Relaxed point defects in Ti5Al13Hf2 (Pmm2)

Each is one defect in a periodic cell, named by the atoms that it adds and removes. Nearby atoms may have rearranged, and its site needn't be the most stable one. Unless it was free, the lattice is the bulk crystal's, which may come from another functional.

One interstitial H atom (Al52HHf8Ti20), relaxed in r2SCAN with the lattice free:
81
Lattice="0 -7.9776 0 -8.0166 0 0 0 19.9441 -20.3864" pbc="T T T"
Ti -6.033 11.964 -20.375
Ti -1.984 11.964 -20.375
H 0 11.964 -20.383
Al -4.008 13.957 -20.379
Al 0 14.039 -20.38
Ti -6.01 15.953 -20.375
Ti -2.007 15.953 -20.375
Al -4.008 17.949 -20.379
Al 0 17.867 -20.38
Al -6.014 13.96 -18.431
Al -2.003 13.96 -18.431
Al -6.014 17.946 -18.431
Al -2.003 17.946 -18.431
Ti -4.008 11.964 -18.25
Ti 0 11.964 -18.24
Ti -4.008 15.953 -18.247
Ti 0 15.953 -18.231
Al -4.008 9.971 -16.384
Al 0 9.97 -16.38
Al -6.012 11.964 -16.388
Al -2.005 11.964 -16.388
Al -4.008 13.957 -16.384
Al 0 13.959 -16.38
Al -6.011 15.953 -16.385
Al -2.006 15.953 -16.385
Hf -4.008 7.975 -14.399
Hf 0 7.975 -14.399
Hf -4.008 11.964 -14.397
Hf 0 11.964 -14.399
Al -6.012 5.981 -14.172
Al -2.005 5.981 -14.172
Al -6.012 9.97 -14.172
Al -2.005 9.97 -14.172
Al -6.013 3.987 -12.194
Al -2.004 3.987 -12.194
Al -6.013 7.975 -12.194
Al -2.004 7.975 -12.194
Hf -4.008 5.981 -11.971
Hf 0 5.981 -11.971
Hf -4.008 9.97 -11.971
Hf 0 9.969 -11.971
Al -6.013 1.992 -9.986
Al -2.004 1.992 -9.986
Al -4.008 3.987 -9.977
Al 0 3.987 -9.977
Al -6.013 5.981 -9.986
Al -2.004 5.981 -9.986
Al -4.008 7.975 -9.978
Al 0 7.975 -9.977
Ti -4.008 1.992 -8.128
Ti 0 1.993 -8.128
Ti -4.008 5.981 -8.128
Ti 0 5.98 -8.128
Al -6.013 -0.002 -7.926
Al -2.004 -0.002 -7.926
Al -6.012 3.987 -7.926
Al -2.005 3.987 -7.926
Al -6.012 -1.997 -6.073
Al -2.005 -1.997 -6.073
Al -6.012 1.992 -6.073
Al -2.005 1.992 -6.073
Ti -4.008 -0.002 -5.873
Ti 0 -0.002 -5.871
Ti -4.008 3.987 -5.87
Ti 0 3.987 -5.871
Al -6.01 -3.991 -3.995
Al -2.007 -3.991 -3.995
Al -4.008 -1.995 -4.005
Al 0 -1.997 -4.011
Al -6.011 -0.002 -3.992
Al -2.006 -0.002 -3.992
Al -4.008 1.99 -4.005
Al 0 1.992 -4.011
Ti -4.008 -3.991 -2.117
Ti 0 -3.991 -2.134
Ti -4.008 -0.002 -2.114
Ti 0 -0.002 -2.124
Al -6.014 -5.984 -1.938
Al -2.003 -5.984 -1.938
Al -6.014 -1.998 -1.938
Al -2.003 -1.998 -1.938
